Relaxed structures from a DFT study of the aqueous equilibrium [In(H2O)6]³⁺ + C6H5O⁻ ⇌ [In(C6H5O)(H2O)5]²⁺ + H2O; ligand, in any protonation state: phenolate

They can include metastable forms and fragments. Learned potentials proposed many of the starting structures.

A dissolved species (6 C, 15 H, 1 In and 6 O atoms, charge +2, singlet), relaxed in B3LYP-D4 in a continuum of water:
28
pbc="F F F"
In -0.627 1.424 -0.212
O 0.018 0.205 1.327
C 0.493 -1.04 1.087
C 1.875 -1.259 0.917
C 2.362 -2.549 0.684
C 1.487 -3.64 0.613
C 0.114 -3.427 0.785
C -0.383 -2.142 1.021
H 2.556 -0.406 0.975
H 3.437 -2.701 0.555
H 1.872 -4.646 0.428
H -0.581 -4.271 0.736
H -1.455 -1.975 1.162
O -2.553 2.021 0.743
O -1.259 2.827 -1.809
O 0.244 3.243 0.727
O 1.131 1.097 -1.564
O -1.743 -0.162 -1.315
H 1.043 3.084 1.258
H -2.447 2.577 1.535
H -1.651 -0.129 -2.283
H 1.766 1.835 -1.569
H -2.218 2.989 -1.848
H 0.466 3.963 0.111
H -0.99 2.574 -2.709
H -3.106 1.269 1.018
H 1.648 0.306 -1.323
H -1.498 -1.069 -1.053

A dissolved species (6 C, 17 H, 1 In and 7 O atoms, charge +2, singlet), relaxed in B3LYP-D4 in a continuum of water:
31
pbc="F F F"
In -0.82 -0.111 1.168
O 0.897 0.866 0.57
C 1.387 0.726 -0.685
C 2.341 -0.269 -0.972
C 2.857 -0.402 -2.264
C 2.434 0.45 -3.291
C 1.489 1.444 -3.009
C 0.968 1.584 -1.719
H 2.673 -0.932 -0.169
H 3.598 -1.18 -2.469
H 2.838 0.343 -4.301
H 1.152 2.119 -3.801
H 0.231 2.361 -1.498
O -1.405 1.567 2.636
O 0.134 -2.264 1.14
O -2.692 -1.102 1.76
O -1.246 -1.013 -0.94
O 0.099 -0.598 3.236
O -2.298 1.374 0.107
H -1.86 2.284 2.163
H -0.662 1.982 3.105
H 0.947 -2.302 0.607
H -0.441 -2.962 0.783
H -2.986 -0.888 2.663
H -2.669 -2.074 1.708
H -1.391 -0.337 -1.624
H -0.519 -1.562 -1.28
H 0.326 -1.542 3.274
H -0.457 -0.423 4.013
H -3.061 0.957 -0.327
H -1.864 1.904 -0.583

A dissolved species (6 C, 15 H, 1 In and 6 O atoms, charge +2, singlet), relaxed in B3LYP-D4 in a continuum of water:
28
pbc="F F F"
In 2.028 -0.027 -0.108
O 0.101 0.734 0.898
C -1.199 0.417 0.504
C -1.986 -0.432 1.281
C -3.276 -0.746 0.841
C -3.759 -0.227 -0.365
C -2.951 0.622 -1.131
C -1.665 0.957 -0.696
H -1.59 -0.838 2.215
H -3.901 -1.407 1.446
H -4.765 -0.482 -0.707
H -3.324 1.036 -2.07
H -1.03 1.633 -1.273
O 3.859 -0.652 -0.763
O 2.027 2.036 -0.938
O 1.48 -1.855 1.064
O 0.857 -0.749 -1.878
O 2.92 0.831 1.753
H 3.765 -1.102 -1.617
H 2.426 2.104 -1.824
H 2.802 0.286 2.551
H 0.526 -2.051 1.101
H -0.082 -0.488 -1.906
H 2.61 1.723 1.991
H 0.865 -1.718 -1.972
H 1.909 -2.669 0.746
H 1.148 2.449 -1.006
H 0.204 0.616 1.86

A dissolved species (6 C, 15 H, 1 In and 6 O atoms, charge +2, singlet), relaxed in B3LYP-D4 in a continuum of water:
28
pbc="F F F"
In 1.247 0.115 -0.963
O 0.788 0.256 1.046
C -0.476 0.109 1.51
C -0.993 -1.17 1.798
C -2.292 -1.312 2.295
C -3.096 -0.188 2.517
C -2.585 1.085 2.237
C -1.288 1.237 1.738
H -0.361 -2.046 1.629
H -2.677 -2.312 2.512
H -4.111 -0.302 2.905
H -3.202 1.972 2.408
H -0.885 2.23 1.52
O 2.766 1.731 -0.792
O 1.81 0.12 -3.106
O 2.883 -1.39 -0.779
O -0.271 1.639 -1.604
O -0.114 -1.587 -1.462
H -0.799 1.395 -2.384
H 3.558 -1.167 -0.113
H 3.563 1.621 -1.339
H -0.62 -1.468 -2.285
H 2.048 -0.753 -3.466
H 1.145 0.49 -3.713
H 3.078 1.901 0.114
H 2.571 -2.284 -0.55
H -0.914 1.855 -0.905
H -0.773 -1.778 -0.769

A dissolved species (6 C, 15 H, 1 In and 6 O atoms, charge +2, singlet), relaxed in B3LYP-D4 in a continuum of water:
28
pbc="F F F"
In 1.24 0.134 -0.964
O 0.772 0.338 1.037
C -0.484 0.152 1.509
C -0.957 -1.142 1.806
C -2.248 -1.323 2.312
C -3.088 -0.224 2.531
C -2.619 1.063 2.241
C -1.331 1.254 1.733
H -0.298 -1.998 1.639
H -2.6 -2.333 2.537
H -4.096 -0.369 2.925
H -3.264 1.93 2.409
H -0.962 2.258 1.506
O 2.804 1.705 -0.793
O 1.822 0.116 -3.103
O 2.836 -1.411 -0.752
O -0.252 1.671 -1.626
O -0.147 -1.552 -1.449
H -0.673 1.497 -2.485
H 3.5 -1.21 -0.07
H 3.604 1.566 -1.33
H -0.646 -1.437 -2.277
H 2.129 -0.748 -3.432
H 1.139 0.418 -3.728
H 3.112 1.873 0.115
H 2.499 -2.3 -0.542
H -0.981 1.792 -0.992
H -0.813 -1.723 -0.758

A dissolved species (6 C, 17 H, 1 In and 7 O atoms, charge +2, singlet), relaxed in B3LYP-D4 in a continuum of water:
31
pbc="F F F"
In -0.809 -0.103 1.183
O 0.922 0.843 0.58
C 1.397 0.721 -0.682
C 2.328 -0.286 -1.001
C 2.832 -0.397 -2.3
C 2.42 0.489 -3.302
C 1.497 1.495 -2.988
C 0.988 1.614 -1.692
H 2.652 -0.975 -0.216
H 3.555 -1.185 -2.53
H 2.814 0.399 -4.317
H 1.17 2.197 -3.76
H 0.272 2.402 -1.445
O -1.401 1.619 2.595
O 0.18 -2.243 1.208
O -2.682 -1.061 1.826
O -1.27 -1.058 -0.889
O 0.057 -0.543 3.279
O -2.266 1.366 0.061
H -1.853 2.314 2.087
H -0.658 2.055 3.045
H 0.928 -2.323 0.592
H -0.427 -2.967 0.976
H -2.697 -1.31 2.767
H -2.916 -1.865 1.33
H -1.319 -0.408 -1.611
H -0.611 -1.71 -1.179
H 0.311 -1.48 3.339
H -0.522 -0.37 4.04
H -3.059 0.949 -0.314
H -1.834 1.821 -0.682

A dissolved species (6 C, 17 H, 1 In and 7 O atoms, charge +2, singlet), relaxed in B3LYP-D4 in a continuum of water:
31
pbc="F F F"
In -0.825 -0.09 1.165
O 0.887 0.889 0.558
C 1.388 0.731 -0.69
C 2.362 -0.252 -0.949
C 2.893 -0.4 -2.233
C 2.465 0.425 -3.28
C 1.5 1.407 -3.026
C 0.964 1.563 -1.744
H 2.698 -0.893 -0.129
H 3.65 -1.169 -2.417
H 2.881 0.306 -4.284
H 1.159 2.062 -3.833
H 0.212 2.33 -1.544
O -1.396 1.568 2.657
O 0.172 -2.229 1.097
O -2.687 -1.091 1.774
O -1.308 -0.993 -0.928
O 0.092 -0.61 3.226
O -2.297 1.415 0.131
H -1.828 2.305 2.194
H -0.654 1.956 3.152
H 0.9 -2.293 0.455
H -0.443 -2.944 0.864
H -2.908 -0.98 2.716
H -2.706 -2.049 1.604
H -1.503 -0.325 -1.606
H -0.583 -1.525 -1.298
H 0.365 -1.543 3.223
H -0.489 -0.502 3.998
H -3.087 1.011 -0.266
H -1.875 1.92 -0.585

A dissolved species with 12 outer waters (6 C, 39 H, 1 In and 18 O atoms, charge +2, singlet), relaxed in B3LYP-D4 in a continuum of water:
64
pbc="F F F"
In 0.64 0.252 0.343
O -0.368 0.723 2.14
C -1.66 0.397 2.364
C -1.983 -0.66 3.238
C -3.315 -1.01 3.468
C -4.353 -0.316 2.833
C -4.039 0.75 1.978
C -2.707 1.108 1.745
H -1.172 -1.204 3.726
H -3.545 -1.836 4.146
H -5.395 -0.594 3.009
H -4.839 1.309 1.485
H -2.463 1.935 1.077
O 1.948 2.019 0.657
O 1.745 -0.224 -1.53
O 2.226 -0.944 1.386
O -0.678 1.454 -0.916
O -0.475 -1.667 0.21
H -1.318 0.913 -1.463
H 2.752 -0.36 1.991
H 2.48 2.21 -0.164
H -0.152 -2.289 -0.503
H 2.318 -1.032 -1.396
H 1.114 -0.468 -2.264
H 2.585 1.837 1.392
H 1.802 -1.662 1.932
H -0.215 2.089 -1.537
H -1.464 -1.622 0.117
O 3.026 2.236 -1.767
H 2.819 1.289 -1.904
H 3.966 2.384 -2.035
O 0.582 3.212 -2.466
H 0.412 3.099 -3.413
H 1.529 2.962 -2.338
O 1.091 1.318 4.286
H 0.957 0.619 4.943
H 0.513 1.065 3.511
O 0.453 -3.249 -1.724
H 0.264 -2.638 -2.476
H -0.018 -4.074 -1.914
O -4.334 1.155 -3.67
H -4.417 0.88 -4.597
H -4.218 2.118 -3.713
O 3.031 -2.488 -0.944
H 2.951 -2.244 -0.003
H 2.211 -2.988 -1.147
O -3.142 -1.616 -0.152
H -3.63 -1.13 0.538
H -3.566 -2.487 -0.212
O 5.615 2.779 -2.471
H 6.27 2.331 -1.912
H 5.846 2.514 -3.376
O 3.306 1.067 2.808
H 2.599 1.193 3.498
H 4.161 1.24 3.23
O -0.026 -1.099 -3.337
H -0.917 -0.745 -3.079
H 0.061 -0.972 -4.293
O -2.318 -0.098 -2.309
H -3.045 0.347 -2.809
H -2.74 -0.663 -1.624
O 0.772 -2.946 2.389
H 0.37 -2.849 3.265
H 0.096 -2.625 1.756

A dissolved species with 12 outer waters (6 C, 41 H, 1 In and 19 O atoms, charge +2, singlet), relaxed in B3LYP-D4 in a continuum of water:
67
pbc="F F F"
In 0.608 -0.186 0.014
O 2.347 0.845 -0.518
C 2.613 1.141 -1.816
C 3.415 0.284 -2.591
C 3.677 0.585 -3.93
C 3.147 1.743 -4.516
C 2.367 2.609 -3.738
C 2.102 2.314 -2.398
H 3.816 -0.622 -2.133
H 4.297 -0.092 -4.523
H 3.349 1.974 -5.564
H 1.956 3.52 -4.18
H 1.486 2.98 -1.791
O -0.301 1.76 0.98
O 1.771 -2.183 0.537
O -1.175 -1.308 0.586
O 0.841 -1.525 -1.867
O 1.213 -0.22 2.254
O -0.772 0.833 -1.596
H -0.505 2.476 0.325
H 0.334 2.154 1.631
H 1.876 -2.244 1.5
H 1.217 -2.953 0.266
H -1.259 -1.368 1.586
H -2.01 -0.928 0.2
H 0.551 -1.154 -2.729
H 0.392 -2.389 -1.726
H 0.459 -0.618 2.763
H 1.376 0.673 2.639
H -1.695 0.502 -1.45
H -0.532 0.606 -2.526
O -1.037 -6.302 -0.853
H -1.715 -6.42 -1.538
H -1.442 -6.663 -0.048
O -4.568 1.682 0.555
H -3.909 1.911 1.257
H -4.705 2.501 0.055
O -1.019 -1.414 3.2
H -0.988 -2.316 3.599
H -1.678 -0.882 3.715
O -0.996 3.516 -0.983
H -1.929 3.757 -0.877
H -1.007 2.666 -1.476
O -2.628 2.08 2.446
H -1.791 1.919 1.947
H -2.559 2.991 2.772
O -2.844 0.181 4.415
H -2.541 0.552 5.258
H -2.784 0.925 3.768
O 1.583 2.42 2.787
H 2.433 2.569 2.29
H 1.589 2.992 3.569
O -0.183 -3.704 -0.599
H -0.53 -4.625 -0.676
H -0.859 -3.169 -0.144
O -3.151 -0.154 -0.781
H -3.729 0.524 -0.332
H -3.735 -0.707 -1.32
O 0.133 0.004 -4.037
H 0.875 0.53 -4.383
H -0.425 -0.207 -4.802
O -0.918 -3.934 4.28
H -0.02 -4.198 4.537
H -1.201 -4.619 3.653
O 3.662 2.498 1.118
H 4.452 2.033 1.431
H 3.203 1.854 0.511
